Relaxed structures from a DFT study of these cases:
- the reaction Cu* + Hhfac(g) → Cu(hfac)* + H* (on O) at a top Cu atom (originally bonded to 1 O) on bare Cu2O(111)
- the reaction Cu(hfac)* + H* (on O) → Cu vacancy holding 1 H + Cu(hfac)(g) at a top Cu atom (originally bonded to 1 O) on bare Cu2O(111)
- the reaction Cu* + Hhfac(g) → Cu vacancy holding 1 H + Cu(hfac)(g) at a top Cu atom (originally bonded to 1 O) on bare Cu2O(111)
- the vacancy left by removing a top Cu atom (originally bonded to 1 O) and putting 1 H in its place on bare Cu2O(111)
- the etch reaction 1/2 Cu2O(s) + Hhfac(g) → Cu(hfac)(g) + 0.5 H2O(g) of bulk Cu2O (Pn-3m)
- a top Cu atom (originally bonded to 1 O) carrying 1 hfac (the surface has 1 H on its O atoms) on bare Cu2O(111)

They can include metastable forms and reference structures, such as a clean host or a free molecule. Learned potentials proposed many of the starting structures, and made any amorphous part.

A slab (C5Cu64F6H2O34), relaxed in r2SCAN+rVV10 with the first 48 atoms held:
111
Lattice="11.9648 0 0 -5.9824 10.3618 0 0 0 27.5" pbc="T T F"
O 3.5 1.739 6
O 9.482 1.739 6
O 0.509 6.92 6
O 6.491 6.92 6
Cu -1.04 2.603 6.627
Cu 4.942 2.603 6.627
Cu -4.031 7.784 6.627
Cu 1.951 7.784 6.627
Cu 3.378 0.077 6.687
Cu 9.361 0.077 6.687
Cu 2.124 2.662 6.716
Cu 8.107 2.662 6.716
Cu 0.387 5.258 6.687
Cu 6.369 5.258 6.687
Cu -0.867 7.843 6.716
Cu 5.116 7.843 6.716
O 0.505 3.472 7.111
O 6.487 3.472 7.111
O -2.486 8.653 7.111
O 3.496 8.653 7.111
Cu -2.011 4.684 7.224
Cu 3.971 4.684 7.224
Cu -5.002 9.865 7.224
Cu 0.98 9.865 7.224
O -0.15 0.395 8.472
O 5.833 0.395 8.472
O -3.141 5.576 8.472
O 2.841 5.576 8.472
Cu 0.05 3.676 8.914
Cu 6.032 3.676 8.914
Cu -2.941 8.857 8.914
Cu 3.041 8.857 8.914
Cu 1.334 1.229 9.211
Cu 4.325 1.218 9.158
Cu 7.316 1.229 9.211
Cu 10.307 1.218 9.158
Cu -1.658 6.41 9.211
Cu 1.334 6.399 9.158
Cu 4.325 6.41 9.211
Cu 7.316 6.399 9.158
Cu 2.772 3.872 9.252
Cu 8.754 3.872 9.252
Cu -0.219 9.053 9.252
Cu 5.763 9.053 9.252
O 2.842 2.11 9.836
O 8.824 2.11 9.836
O -0.149 7.291 9.836
O 5.833 7.291 9.836
O 5.601 4.013 10.697
O -3.241 8.984 10.749
O 2.639 9.002 10.726
O -0.178 3.818 10.755
Cu 4.24 9.831 11.213
Cu 7.234 4.703 11.263
Cu -1.753 9.96 11.297
Cu -0.183 2.081 11.386
Cu 5.62 2.302 11.402
Cu -1.688 4.643 11.421
Cu -3.179 7.238 11.374
Cu 1.195 9.974 11.37
Cu 4.132 4.834 11.499
Cu 2.615 7.337 11.545
Cu -4.734 9.838 11.457
Cu 8.474 2.198 11.645
Cu 1.259 4.698 11.561
Cu 2.804 2.02 11.667
Cu -0.28 7.185 11.665
Cu 5.576 7.481 11.651
O 11.69 0.36 12.025
O 5.7 0.555 11.975
O 8.767 5.492 12.017
O 2.669 5.654 12.319
Cu 10.353 0.61 13.343
O 8.053 2.421 13.449
Cu 7.542 5.967 13.382
O 5.226 7.835 13.435
O 2.773 1.911 13.505
O -0.436 7.058 13.504
Cu 1.135 2.817 13.572
Cu -0.746 10.07 13.606
Cu -0.358 5.22 13.668
Cu 4.072 3.177 13.847
Cu 2.77 0.108 13.866
Cu 9.754 2.929 13.852
Cu 6.675 3.563 13.888
Cu -1.974 7.984 13.923
Cu 6.956 8.301 13.863
Cu 3.645 8.695 13.929
Cu 8.064 0.657 13.999
Cu 5.27 6.064 13.998
Cu 0.873 8.272 13.953
Cu 2.259 5.195 14.102
O -0.517 3.45 14.378
O 5.226 4.364 14.59
O -3.433 8.816 14.557
O 2.117 9.357 14.664
H -0.349 3.509 15.332
O 3.375 6.69 15.334
O 1.586 4.499 15.741
F 4.947 8.456 16.461
C 3.276 6.76 16.582
C 1.727 4.906 16.935
C 4.072 7.874 17.291
F -0.316 3.82 17.417
C 2.497 5.947 17.417
F 3.246 8.823 17.755
C 0.923 4.055 17.922
F 1.505 2.861 18.096
F 4.759 7.386 18.336
H 2.498 6.143 18.479
F 0.768 4.623 19.117

A slab (C5Cu64F6H2O34), relaxed in r2SCAN+rVV10 with the first 48 atoms held:
111
Lattice="11.9648 0 0 -5.9824 10.3618 0 0 0 27.5" pbc="T T F"
O 3.5 1.739 6
O 9.482 1.739 6
O 0.509 6.92 6
O 6.491 6.92 6
Cu -1.04 2.603 6.627
Cu 4.942 2.603 6.627
Cu -4.031 7.784 6.627
Cu 1.951 7.784 6.627
Cu 3.378 0.077 6.687
Cu 9.361 0.077 6.687
Cu 2.124 2.662 6.716
Cu 8.107 2.662 6.716
Cu 0.387 5.258 6.687
Cu 6.369 5.258 6.687
Cu -0.867 7.843 6.716
Cu 5.116 7.843 6.716
O 0.505 3.472 7.111
O 6.487 3.472 7.111
O -2.486 8.653 7.111
O 3.496 8.653 7.111
Cu -2.011 4.684 7.224
Cu 3.971 4.684 7.224
Cu -5.002 9.865 7.224
Cu 0.98 9.865 7.224
O -0.15 0.395 8.472
O 5.833 0.395 8.472
O -3.141 5.576 8.472
O 2.841 5.576 8.472
Cu 0.05 3.676 8.914
Cu 6.032 3.676 8.914
Cu -2.941 8.857 8.914
Cu 3.041 8.857 8.914
Cu 1.334 1.229 9.211
Cu 4.325 1.218 9.158
Cu 7.316 1.229 9.211
Cu 10.307 1.218 9.158
Cu -1.658 6.41 9.211
Cu 1.334 6.399 9.158
Cu 4.325 6.41 9.211
Cu 7.316 6.399 9.158
Cu 2.772 3.872 9.252
Cu 8.754 3.872 9.252
Cu -0.219 9.053 9.252
Cu 5.763 9.053 9.252
O 2.842 2.11 9.836
O 8.824 2.11 9.836
O -0.149 7.291 9.836
O 5.833 7.291 9.836
O 5.579 3.895 10.723
O 2.617 9.064 10.721
O -0.175 3.857 10.751
O -3.145 8.99 10.758
Cu -0.183 2.098 11.348
Cu 7.143 4.688 11.329
Cu -3.126 7.213 11.297
Cu 4.188 9.886 11.279
Cu -1.694 4.662 11.428
Cu -4.652 9.852 11.41
Cu 5.605 2.204 11.522
Cu 1.262 4.785 11.488
Cu 4.122 4.796 11.466
Cu 2.63 7.401 11.549
Cu -1.713 9.903 11.516
Cu 1.178 9.949 11.504
Cu 2.648 2.012 11.642
Cu 5.624 7.571 11.635
Cu 8.644 2.184 11.654
Cu -0.256 7.256 11.666
O 11.73 0.329 11.91
O 8.7 5.46 11.965
O 5.705 0.482 12.248
O 2.7 5.694 12.273
O 5.388 7.9 13.443
Cu 10.771 0.792 13.483
O 2.476 1.988 13.451
O 8.378 2.394 13.465
Cu 4.035 3.124 13.507
Cu 8.012 6.32 13.487
O -0.384 7.195 13.498
Cu 6.874 3.396 13.67
Cu 2.6 0.201 13.83
Cu 0.857 2.791 13.832
Cu 5.514 6.115 13.793
Cu 10.013 3.062 13.95
Cu -0.338 5.394 13.878
Cu -1.982 8.025 13.901
Cu 1.044 8.299 13.873
Cu 3.832 8.754 13.929
Cu 8.364 0.638 14
Cu 5.313 0.918 14.003
Cu 2.294 5.041 13.982
Cu 7.051 8.408 14.008
O 5.4 4.341 14.326
O -0.452 3.754 14.62
O -3.337 8.948 14.643
O 2.292 9.337 14.653
H 5.38 4.271 15.294
O 4.589 1.746 15.528
O 2.817 4.086 15.545
C 4.944 2.277 16.617
C 3.435 4.274 16.624
F 7.293 2.168 16.688
F 4.031 6.545 16.661
F 6.209 0.34 17.116
F 1.965 6.068 17.112
C 4.398 3.427 17.203
C 6.185 1.66 17.281
C 3.217 5.649 17.276
H 4.809 3.733 18.154
F 6.268 1.928 18.587
F 3.507 5.668 18.58

A slab (C5Cu64F6H2O34), relaxed in r2SCAN+rVV10 with the first 48 atoms held:
111
Lattice="11.9648 0 0 -5.9824 10.3618 0 0 0 27.5" pbc="T T F"
O 3.5 1.739 6
O 9.482 1.739 6
O 0.509 6.92 6
O 6.491 6.92 6
Cu -1.04 2.603 6.627
Cu 4.942 2.603 6.627
Cu -4.031 7.784 6.627
Cu 1.951 7.784 6.627
Cu 3.378 0.077 6.687
Cu 9.361 0.077 6.687
Cu 2.124 2.662 6.716
Cu 8.107 2.662 6.716
Cu 0.387 5.258 6.687
Cu 6.369 5.258 6.687
Cu -0.867 7.843 6.716
Cu 5.116 7.843 6.716
O 0.505 3.472 7.111
O 6.487 3.472 7.111
O -2.486 8.653 7.111
O 3.496 8.653 7.111
Cu -2.011 4.684 7.224
Cu 3.971 4.684 7.224
Cu -5.002 9.865 7.224
Cu 0.98 9.865 7.224
O -0.15 0.395 8.472
O 5.833 0.395 8.472
O -3.141 5.576 8.472
O 2.841 5.576 8.472
Cu 0.05 3.676 8.914
Cu 6.032 3.676 8.914
Cu -2.941 8.857 8.914
Cu 3.041 8.857 8.914
Cu 1.334 1.229 9.211
Cu 4.325 1.218 9.158
Cu 7.316 1.229 9.211
Cu 10.307 1.218 9.158
Cu -1.658 6.41 9.211
Cu 1.334 6.399 9.158
Cu 4.325 6.41 9.211
Cu 7.316 6.399 9.158
Cu 2.772 3.872 9.252
Cu 8.754 3.872 9.252
Cu -0.219 9.053 9.252
Cu 5.763 9.053 9.252
O 2.842 2.11 9.836
O 8.824 2.11 9.836
O -0.149 7.291 9.836
O 5.833 7.291 9.836
O -0.21 3.77 10.749
O 5.604 4.034 10.697
O 2.652 8.988 10.733
O -3.205 8.998 10.753
Cu 4.246 9.82 11.225
Cu 7.226 4.727 11.284
Cu -1.723 9.978 11.31
Cu -0.175 2.044 11.399
Cu 5.634 2.324 11.41
Cu -1.69 4.633 11.423
Cu -3.158 7.252 11.371
Cu 1.215 9.975 11.368
Cu 1.208 4.656 11.549
Cu 4.11 4.823 11.496
Cu 2.627 7.302 11.511
Cu -4.702 9.836 11.457
Cu 8.488 2.201 11.645
Cu 2.829 2.047 11.668
Cu -0.271 7.182 11.664
Cu 5.598 7.492 11.657
O 11.709 0.322 12.031
O 5.733 0.574 11.977
O 8.777 5.505 12.003
O 2.607 5.612 12.279
Cu 10.403 0.6 13.367
Cu 7.645 6 13.431
O 2.833 1.952 13.505
O 8.097 2.415 13.453
O -0.393 7.058 13.505
O 5.297 7.858 13.457
Cu 1.165 2.761 13.611
Cu -0.654 10.046 13.599
Cu -0.371 5.238 13.697
Cu 9.803 2.93 13.822
Cu 4.158 3.201 13.811
Cu 2.846 0.145 13.868
Cu 6.744 3.59 13.887
Cu -1.922 7.994 13.937
Cu 7.027 8.325 13.886
Cu 8.111 0.651 13.997
Cu 5.345 6.078 13.968
Cu 0.958 8.229 13.965
Cu 3.701 8.678 13.958
Cu 2.717 5.982 14.119
O -0.466 3.466 14.351
O 5.291 4.39 14.584
O -3.362 8.857 14.569
O 2.171 9.356 14.671
H -0.311 3.477 15.309
O 1.813 4.523 15.469
O 3.465 6.782 15.7
C 2.22 4.345 16.646
F 2.226 1.979 16.663
C 3.653 6.295 16.848
F 0.35 2.967 17.117
F 5.906 6.922 17.107
C 1.702 3.047 17.282
C 3.082 5.148 17.391
C 4.689 7.08 17.661
F 4.407 8.388 17.65
H 3.343 4.857 18.396
F 1.946 2.937 18.585
F 4.764 6.681 18.937

A slab (C5Cu64F6H2O34), relaxed in r2SCAN+rVV10 with the first 48 atoms held:
111
Lattice="11.9648 0 0 -5.9824 10.3618 0 0 0 27.5" pbc="T T F"
O 3.5 1.739 6
O 9.482 1.739 6
O 0.509 6.92 6
O 6.491 6.92 6
Cu -1.04 2.603 6.627
Cu 4.942 2.603 6.627
Cu -4.031 7.784 6.627
Cu 1.951 7.784 6.627
Cu 3.378 0.077 6.687
Cu 9.361 0.077 6.687
Cu 2.124 2.662 6.716
Cu 8.107 2.662 6.716
Cu 0.387 5.258 6.687
Cu 6.369 5.258 6.687
Cu -0.867 7.843 6.716
Cu 5.116 7.843 6.716
O 0.505 3.472 7.111
O 6.487 3.472 7.111
O -2.486 8.653 7.111
O 3.496 8.653 7.111
Cu -2.011 4.684 7.224
Cu 3.971 4.684 7.224
Cu -5.002 9.865 7.224
Cu 0.98 9.865 7.224
O -0.15 0.395 8.472
O 5.833 0.395 8.472
O -3.141 5.576 8.472
O 2.841 5.576 8.472
Cu 0.05 3.676 8.914
Cu 6.032 3.676 8.914
Cu -2.941 8.857 8.914
Cu 3.041 8.857 8.914
Cu 1.334 1.229 9.211
Cu 4.325 1.218 9.158
Cu 7.316 1.229 9.211
Cu 10.307 1.218 9.158
Cu -1.658 6.41 9.211
Cu 1.334 6.399 9.158
Cu 4.325 6.41 9.211
Cu 7.316 6.399 9.158
Cu 2.772 3.872 9.252
Cu 8.754 3.872 9.252
Cu -0.219 9.053 9.252
Cu 5.763 9.053 9.252
O 2.842 2.11 9.836
O 8.824 2.11 9.836
O -0.149 7.291 9.836
O 5.833 7.291 9.836
O -0.207 3.786 10.747
O 5.571 3.975 10.697
O 2.612 9.009 10.731
O -3.141 9.019 10.755
Cu -0.138 2.027 11.336
Cu 7.177 4.725 11.264
Cu 4.17 9.835 11.307
Cu -1.655 10.011 11.29
Cu -1.696 4.656 11.423
Cu -3.162 7.266 11.351
Cu -4.671 9.811 11.418
Cu 1.196 9.976 11.419
Cu 5.603 2.298 11.498
Cu 1.2 4.7 11.535
Cu 4.096 4.803 11.49
Cu 2.587 7.335 11.54
Cu 8.561 2.332 11.638
Cu 2.724 1.996 11.664
Cu -0.351 7.144 11.656
Cu 5.635 7.458 11.662
O 11.71 0.259 11.934
O 8.73 5.518 11.956
O 5.768 0.563 12.126
O 2.619 5.633 12.274
Cu 10.759 0.916 13.423
O 8.233 2.624 13.438
Cu 7.642 6.022 13.417
O 2.618 1.869 13.491
O -0.552 7.069 13.493
O 5.296 7.801 13.461
Cu -0.957 10.064 13.633
Cu 4.022 3.094 13.732
Cu 3.731 8.765 13.703
Cu 0.95 2.652 13.802
Cu 6.73 3.616 13.828
Cu -0.438 5.258 13.806
Cu 0.834 8.261 13.776
Cu 8.303 0.859 13.897
Cu 9.932 3.087 13.928
Cu 5.285 6.005 13.909
Cu 2.644 0.113 14
Cu -2.062 7.974 14.026
Cu 6.98 8.293 13.985
Cu 2.56 6.162 14.07
O 5.194 4.299 14.445
O -0.43 3.593 14.502
O 2.124 9.47 14.494
O -3.457 8.838 14.753
O 2.389 4.302 15.217
H 2.21 9.29 15.444
O 2.614 7.104 15.708
C 2.519 4.259 16.458
F 3.701 2.216 16.597
F 1.538 2.106 16.653
C 2.681 6.654 16.896
C 2.593 2.837 17.046
C 2.635 5.347 17.341
F 2.179 8.866 17.571
C 2.913 7.777 17.91
F 4.2 8.158 17.893
F 2.629 2.818 18.383
H 2.719 5.158 18.399
F 2.592 7.446 19.159
